Relaxed surfaces of Bi8IrIn3SbTa3O28 (P1)

Miller indices refer to the conventional cell with roughly a = 7.6 Å, b = 7.6 Å, c = 10.8 Å, alpha = 90.4°, beta = 90.4°, gamma = 89.6°. A slab's termination, or an adsorbate's site, needn't be the most stable one. Unless it was free, the lattice is the bulk crystal's, which may come from another functional.

A (01-1) slab (16 Bi, 6 In, 2 Ir, 56 O, 2 Sb and 6 Ta atoms), relaxed in r2SCAN with the first 36 atoms held:
88
Lattice="7.5731 0 0 0.0423 13.149 0 0 0 27.5192" pbc="T T F"
In 5.806 1.125 11.841
Ir 1.935 1.188 11.774
Sb 0.125 4.449 11.819
In 5.814 7.746 11.805
Bi 3.816 4.774 11.869
In 2.012 7.724 11.888
Bi 7.41 10.768 11.957
Ta 3.883 11.176 11.981
O 1.657 5.615 12.231
O 6.264 5.687 12.294
O 0.142 8.603 12.34
O 2.571 12.466 12.25
O 3.804 1.877 12.412
O 5.433 12.259 12.392
O 1.395 1.432 13.691
O 0.048 3.915 13.757
O 3.76 10.486 13.828
O 6.113 1.519 13.946
O 5.258 7.984 13.852
O 2.377 7.991 14.016
O 4.107 4.127 14.407
Bi 3.992 2.005 14.545
O 0.12 10.704 14.554
Ta 0.18 2.141 14.924
Bi 6.042 5.157 14.997
Ta 3.95 8.66 14.952
Bi 0.393 8.656 15.167
Bi 2.061 11.803 15.191
Bi 5.801 11.794 15.298
Bi 2.208 5.229 15.388
O 1.592 3.178 15.911
O 6.371 3.234 15.951
O 0.296 6.1 16.047
O 2.35 9.717 15.995
O 5.218 9.826 16.005
O 3.909 12.815 16.016
O 0.34 8.351 7.555
O 2.738 13.105 7.586
O 6.203 5.966 7.66
O 1.559 5.578 7.76
Bi 6.28 10.112 7.911
O 5.538 12.228 7.955
O 0.174 2.26 8.445
Ta 0.211 6.727 8.446
O 4.553 9.047 8.453
Bi 4.515 6.852 8.776
Ta 4.088 13.038 8.834
Bi 0.657 0.245 8.861
Bi 1.914 3.725 8.875
Bi 5.92 3.303 9.061
Bi 2.082 9.604 9.144
O 5.123 1.32 9.629
O 0.055 10.498 9.637
O 3.923 4.518 9.742
O 0.23 4.855 9.837
O 6.332 7.279 9.814
O 1.574 7.631 9.767
O 2.423 0.948 9.874
O 3.788 11.629 9.999
O 0.159 0.492 11.073
O 6.257 3.173 11.211
O 1.577 3.121 11.291
O 3.918 6.912 11.298
O 2.578 9.74 11.27
O 5.459 9.884 11.587
O 0.223 0.621 16.153
O 3.91 7.218 16.154
O 0.369 9.15 17.434
O 1.808 11.673 17.394
O 6.315 11.754 17.391
O 2.669 5.212 17.459
O 5.582 5.361 17.524
O 3.954 2.501 17.804
Ir 2.266 9.818 17.942
In 5.907 3.255 18.012
In 5.867 9.749 18.009
Bi 3.878 0.346 18.14
In 1.992 3.252 18.051
Bi 7.457 6.272 18.202
Ta 3.969 6.604 18.309
Sb 0.176 13.079 18.258
O 1.779 1.205 18.428
O 6.162 1.219 18.419
O 5.592 7.767 18.522
O 2.666 8.009 18.561
O 0.172 4.098 18.652
O 3.881 10.391 18.677
O 3.916 5.676 19.799

A (01-1) slab (16 Bi, 6 In, 2 Ir, 56 O, 2 Sb and 6 Ta atoms), relaxed in r2SCAN with the first 35 atoms held:
88
Lattice="7.5731 0 0 0.0423 13.149 0 0 0 27.3176" pbc="T T F"
Ir 1.935 1.188 11.709
In 5.814 7.746 11.74
In 5.806 1.125 11.776
Sb 0.125 4.449 11.754
Bi 3.816 4.774 11.804
In 2.012 7.724 11.823
Bi 7.41 10.768 11.892
Ta 3.883 11.176 11.916
O 1.657 5.615 12.165
O 6.264 5.687 12.228
O 2.571 12.466 12.185
O 3.804 1.877 12.347
O 0.142 8.603 12.275
O 5.433 12.259 12.327
O 1.395 1.432 13.626
O 0.048 3.915 13.691
O 5.258 7.984 13.787
O 3.76 10.486 13.763
O 6.113 1.519 13.881
O 2.377 7.991 13.951
O 4.107 4.127 14.342
Bi 3.992 2.005 14.48
O 0.12 10.704 14.489
Ta 0.18 2.141 14.859
Bi 6.042 5.157 14.932
Ta 3.95 8.66 14.887
Bi 0.393 8.656 15.102
Bi 2.061 11.803 15.126
Bi 5.801 11.794 15.232
Bi 2.208 5.229 15.323
O 1.592 3.178 15.846
O 6.371 3.234 15.886
O 5.218 9.826 15.939
O 0.296 6.1 15.982
O 3.909 12.815 15.951
O 1.059 5.556 7.521
O 4.017 1.751 7.599
O 7.494 8.226 7.571
O 5.27 12.206 7.727
O 2.348 12.301 7.859
Bi 6.231 10.142 7.986
O 7.537 2.254 8.399
Ta 3.871 0.095 8.474
O 4.429 9.097 8.648
Ta 0.346 6.798 8.655
Bi 1.695 3.557 8.841
Bi 0.4 0.154 8.941
Bi 5.528 2.936 8.865
Bi 4.097 6.87 8.94
Bi 2.516 10.189 9.054
O 6.159 6.968 9.62
O 1.83 7.533 9.588
O 7.521 10.687 9.631
O 2.286 1.022 9.704
O 3.732 4.643 9.692
O 5.192 1.04 9.775
O 0.312 4.968 9.85
O 3.828 11.654 9.958
O 0.155 0.413 11.104
O 3.921 6.988 11.146
O 1.578 3.139 11.215
O 6.218 3.205 11.195
O 2.6 9.726 11.238
O 5.464 9.832 11.551
O 2.356 9.54 15.971
O 0.23 0.641 16.067
O 4.073 7.123 16.109
O 0.185 9.029 17.274
O 1.653 11.633 17.303
O 6.255 11.8 17.377
O 2.803 5.156 17.468
O 4.013 2.424 17.793
In 2.046 3.1 17.927
Ta 4.011 6.717 17.933
In 5.993 3.141 17.962
O 5.537 5.273 17.995
Ir 2.052 9.811 18.018
In 5.839 9.798 17.974
Bi 3.927 0.201 18.086
Bi 7.529 6.231 18.192
O 3.784 10.508 18.336
Sb 0.215 12.955 18.347
O 1.821 1.08 18.363
O 6.266 1.18 18.471
O 0.299 4.074 18.539
O 2.644 7.775 18.513
O 5.495 7.777 18.518
O 1.139 9.764 19.539

A (010) slab (16 Bi, 6 In, 2 Ir, 56 O, 2 Sb and 6 Ta atoms), relaxed in r2SCAN with the first 39 atoms held:
88
Lattice="7.5731 0 0 0.069 10.6648 0 0 0 28.7656" pbc="T T F"
In 5.832 2.794 11.422
O 3.831 3.738 11.445
O 3.968 10.325 11.393
Bi 6.069 7.911 11.621
O 4.133 6.73 11.746
Bi 2.235 8.198 11.896
O 0.323 9.29 11.921
O 1.422 4.126 12.743
O 2.555 1.567 12.812
O 6.139 4.346 12.898
O 5.418 1.483 13.048
Bi 4.019 5.09 13.1
Ta 3.868 0.364 13.348
Ta 0.207 5.423 13.327
O 1.618 6.841 13.521
O 6.398 6.91 13.52
Bi 7.395 0.019 13.568
O 2.742 9.404 13.62
O 5.53 9.607 13.583
O 0.196 9.153 15.145
O 3.745 0.885 15.25
O 0.223 4.874 15.196
In 5.867 8.145 15.213
In 2.065 8.175 15.294
O 3.96 7.193 15.365
Bi 2.045 2.751 15.584
O 0.105 1.487 15.711
Bi 5.786 2.806 15.676
O 3.894 4.054 15.661
O 5.312 9.536 16.734
O 1.71 6.666 16.805
O 6.318 6.761 16.814
O 2.43 9.638 16.862
Bi 3.869 5.772 17.004
Ta 3.935 0.063 17.23
Sb 0.178 5.479 17.154
Bi 0.377 0.186 17.406
O 5.202 1.624 17.401
O 6.338 4.094 17.396
O 0.16 8.523 6.941
O 3.919 7.334 7.557
O 3.67 1.017 7.727
O 7.515 4.646 7.651
In 5.92 8.042 7.676
Bi 2.23 2.669 7.818
In 1.98 8.199 7.758
Bi 6.03 3.001 7.897
O 3.977 4.114 7.938
O 0.213 1.625 8.069
O 5.332 9.556 8.947
O 1.664 6.59 9.061
Bi 3.805 5.715 9.249
O 2.373 9.657 9.185
O 6.268 6.737 9.264
Ta 3.983 0.161 9.421
Sb 0.145 5.388 9.448
Bi 0.327 0.335 9.704
O 5.365 1.521 9.786
O 2.337 1.563 9.836
O 1.646 4.079 9.81
O 6.267 4.079 9.826
O 0.21 1.834 11.342
Ir 1.984 2.821 11.345
O 0.107 6.162 11.37
O 1.55 4.046 17.526
O 2.283 1.507 17.595
In 5.72 2.931 19.124
O 0.257 6.094 19.058
O 4.018 10.205 19.126
O 0.095 1.83 19.202
Ir 1.946 2.819 19.163
O 3.761 3.828 19.278
O 0.303 9.652 19.836
Bi 6.058 8.223 19.951
O 4.111 6.81 20.052
Bi 2.279 8.054 20.173
O 2.529 1.481 20.583
O 5.371 1.56 20.75
O 6.298 4.28 20.707
O 1.632 4.068 20.755
Ta 0.194 5.433 20.775
Ta 3.891 0.228 20.85
Bi 7.389 0.631 21.084
Bi 3.678 4.98 21.134
O 5.641 9.797 21.361
O 1.87 6.43 21.506
O 6.858 6.974 21.452
O 2.917 9.498 21.62

A (011) slab (16 Bi, 6 In, 2 Ir, 56 O, 2 Sb and 6 Ta atoms), relaxed in r2SCAN with the first 33 atoms held:
88
Lattice="7.5731 0 0 0.0956 13.1534 0 0 0 27.3775" pbc="T T F"
In 5.798 5.814 11.789
In 1.996 5.886 11.836
Ir 1.988 12.367 11.763
In 5.859 12.411 11.844
Bi 3.95 2.101 11.862
Ta 0.138 2.503 11.852
Ta 3.935 9.089 11.913
Bi 0.377 9.292 11.985
O 1.353 1.11 12.137
O 6.07 1.379 12.134
O 5.243 7.832 12.208
O 2.361 7.99 12.253
O 0.187 11.511 12.28
O 3.891 5.131 12.469
O 0.154 3.152 13.688
O 3.925 9.852 13.655
O 2.582 12.229 13.689
O 1.641 5.546 13.945
O 6.249 5.629 13.897
O 5.444 12.299 13.93
O 3.825 2.759 14.545
Bi 3.8 4.938 14.629
O 0.28 9.321 14.688
Ta 3.894 11.566 14.829
Sb 0.109 4.788 14.922
Bi 1.976 1.658 15.245
Bi 7.421 11.415 15.208
Bi 5.717 1.756 15.288
Bi 6.027 8.027 15.252
Bi 2.193 8.421 15.307
O 6.269 3.806 15.929
O 5.488 10.551 15.85
O 4.091 7.143 16.044
O 3.397 7.005 7.304
O 6.06 1.415 7.699
O 1.673 1.86 7.999
Sb 0.198 0.591 8.472
O 4.121 11.181 8.474
Bi 4.316 0.418 8.612
O 0.303 4.656 8.565
O 5.712 8.276 8.597
Bi 2.16 3.749 8.922
Ta 4.043 7.153 8.924
Bi 6.067 3.556 8.994
Bi 7.543 6.956 9.042
Bi 2.199 10.419 9.011
Bi 6.028 10.396 8.984
O 5.53 5.925 9.512
O 6.093 12.766 9.73
O 4.129 2.279 9.797
O 7.46 1.993 9.88
O 2.733 6.083 9.868
O 3.454 8.755 9.865
O 0.377 9.156 9.892
O 1.71 12.493 9.865
O 1.596 3.71 11.127
O 5.367 10.347 11.098
O 6.293 3.833 11.19
O 0.1 6.604 11.152
O 2.383 10.477 11.288
O 3.815 13.135 11.411
O 3.641 0.041 15.921
O 1.601 3.882 15.979
O 7.597 6.471 15.997
O 2.655 10.463 15.971
O 0.015 0.525 16.274
O 5.135 1.882 17.325
O 6.307 8.381 17.346
O 2.318 1.905 17.385
O 1.593 8.31 17.365
O 3.696 4.584 17.722
O 0.123 11.108 17.659
Ir 1.767 3.802 17.92
In 5.74 3.833 18.017
In 5.64 10.352 17.992
In 2.143 10.346 18.071
Ta 3.803 0.593 18.215
Bi 3.98 6.761 18.172
Ta 0.115 7.12 18.212
Bi 0.101 0.134 18.332
O 6.001 5.918 18.412
O 5.363 12.446 18.35
O 2.332 12.479 18.424
O 0.089 3.077 18.508
O 1.322 5.622 18.499
O 3.91 9.517 18.664
O 3.868 1.478 19.715
O 0.179 8.067 19.684

A (100) slab (16 Bi, 6 In, 2 Ir, 56 O, 2 Sb and 6 Ta atoms), relaxed in r2SCAN with the first 31 atoms held:
88
Lattice="7.6953 0 0 -0.004 10.665 0 0 0 29.0048" pbc="T T F"
Bi 3.661 5.504 11.616
O 2.309 3.863 11.725
O 0.27 8.964 12.807
O 7.301 1.052 12.868
O 3.613 9.102 13.038
O 4.151 0.978 13.096
In 5.782 2.439 13.437
Bi 6.243 7.778 13.389
In 1.989 7.788 13.45
Bi 2.191 2.67 13.653
O 3.467 6.235 13.742
O 7.384 3.82 13.891
O 0.27 6.488 13.926
O 4.09 3.67 13.982
Bi 4.139 10.554 15.023
O 1.917 4.392 15.244
O 5.721 1.418 15.333
Sb 0.033 5.092 15.332
O 6.284 9.085 15.289
Ta 3.901 5.148 15.375
O 5.771 5.696 15.388
O 1.822 8.76 15.359
O 2.497 1.279 15.47
Bi 0.285 10.385 15.564
O 3.321 6.436 16.6
O 0.317 6.504 16.743
O 4.101 3.721 16.776
O 7.385 3.896 16.857
In 5.876 2.384 17.208
Ir 1.91 7.752 17.152
Bi 6.165 7.808 17.222
O 2.869 4.904 6.718
Bi 4.446 0.257 7.146
O 5.776 5.761 7.584
O 5.585 1.842 7.67
Sb 0.006 5.242 7.747
O 1.781 8.749 7.883
Ta 4.001 5.195 8.029
Bi 0.492 10.42 7.99
O 2.591 0.853 8.147
O 5.881 9.64 8.077
O 0.273 6.71 9.048
O 3.342 6.531 9.142
O 4.017 3.712 9.204
O 7.422 4.023 9.267
In 5.938 2.43 9.63
Ir 1.864 7.837 9.595
Bi 6.025 8.055 9.615
Bi 2.462 2.206 9.848
O 7.537 0.988 9.947
O 0.325 9.11 9.938
O 3.358 9.009 10.241
O 4.272 1.224 10.401
O 5.831 9.721 11.336
O 1.987 6.87 11.439
O 1.979 0.305 11.514
O 5.966 3.399 11.515
Bi 7.565 4.86 11.54
O 6.206 6.574 11.475
Ta 3.928 10.247 11.531
Ta 0.108 10.537 11.562
Bi 2.444 2.388 17.391
O 7.402 0.866 17.534
O 0.359 9.027 17.503
O 4.159 1.109 17.736
O 3.313 9.024 17.674
O 2.042 6.768 18.779
O 5.773 9.627 18.89
O 1.926 0.388 19.122
O 5.941 3.499 19.062
Ta 3.916 10.228 19.119
Ta 0.099 10.48 19.157
O 6.088 6.597 19.262
O 2.272 3.504 19.508
Bi 0.11 4.736 19.534
Bi 4.027 5.116 19.562
O 0.35 8.876 20.272
O 7.135 0.824 20.51
O 4.212 1.072 20.463
O 3.366 9.142 20.505
In 2.041 7.56 20.739
In 5.901 2.443 20.877
Bi 6.377 7.698 21.022
Bi 2.571 2.297 21.205
O 7.648 3.525 21.235
O 3.688 6.386 21.165
O 0.325 6.429 21.316
O 4.221 3.604 21.415

A (101) slab (16 Bi, 6 In, 2 Ir, 56 O, 2 Sb and 6 Ta atoms), relaxed in r2SCAN with the first 37 atoms held:
88
Lattice="7.6953 0 0 -0.0302 13.1202 0 0 0 27.0677" pbc="T T F"
O 0.243 1.726 11.308
Ta 3.882 6.187 11.483
O 4.149 8.204 11.458
Bi 6.217 3.09 11.614
In 5.819 9.601 11.619
In 1.963 3.063 11.67
Ta 0.068 6.402 11.703
Sb -0.023 12.896 11.651
Ta 3.845 12.916 11.717
O 0.244 4.395 11.823
Bi 2.423 9.476 11.753
O 1.926 6.737 11.923
O 5.744 0.237 12.045
O 4.045 10.942 12.038
O 3.587 4.374 12.092
O 7.329 11.039 12.205
O 3.295 0.142 13.462
O 7.271 6.608 13.462
O 0.29 0.114 13.618
O 4.121 6.415 13.606
O 5.897 9.296 13.731
O 1.796 2.755 13.789
O 6.258 3.061 13.92
O 2.278 9.563 14.151
Bi 7.535 10.508 14.481
Bi 4.113 4.414 14.551
Ir 1.884 0.897 14.672
In 5.752 7.411 14.727
Bi 6.138 0.902 14.761
Bi 0.258 3.963 14.895
Bi 2.161 7.476 15.037
Bi 3.631 10.966 15.01
O 6.192 11.887 15.505
O 1.975 12.17 15.649
O 0.316 1.731 15.703
O 2.467 5.291 15.718
O 5.691 5.484 15.686
O 6.002 0.44 7.468
O 0.35 4.617 7.549
O 3.925 10.892 7.534
O 1.743 7.198 8.018
O 6.17 7.413 7.974
O 2.105 0.789 8.151
Bi 6.214 5.25 8.32
Bi 4.089 8.865 8.335
Bi 7.474 1.594 8.414
In 5.577 11.874 8.542
Ir 1.773 5.367 8.703
Bi 0.155 8.425 8.714
Bi 2.205 11.819 8.724
Bi 3.571 2.106 8.865
O 6.098 3.018 9.392
O 2.051 3.481 9.509
O 5.645 9.949 9.468
O 0.175 6.004 9.591
O 2.552 9.662 9.61
O 3.408 5.919 9.683
O 3.975 12.578 9.712
O 7.224 12.767 9.72
O 3.461 1.641 11.002
O 7.408 8.216 10.97
O 5.765 5.887 11.177
O 1.842 12.381 11.182
O 3.433 1.642 15.755
O 4.044 8.151 15.813
O 7.372 8.403 15.826
O 3.459 10.427 17.123
O 5.774 1.382 17.218
O 7.403 3.821 17.165
O 1.911 7.872 17.265
Ta 3.8 1.791 17.532
In 5.894 5.224 17.733
Sb 7.652 8.405 17.744
O 0.33 10.455 17.745
Bi 6.279 11.816 17.747
In 2 11.859 17.746
O 4.243 3.78 17.833
Bi 2.515 5.177 17.909
Ta 3.858 8.564 17.931
Ta 0.016 2.037 17.954
O 1.975 2.364 18.036
O 0.265 13.096 18.047
O 5.759 9.018 18.109
O 4.159 6.522 18.186
O 3.523 0.098 18.292
O 7.39 6.555 18.267
O 3.088 9.073 19.421
O 7.103 2.422 19.539
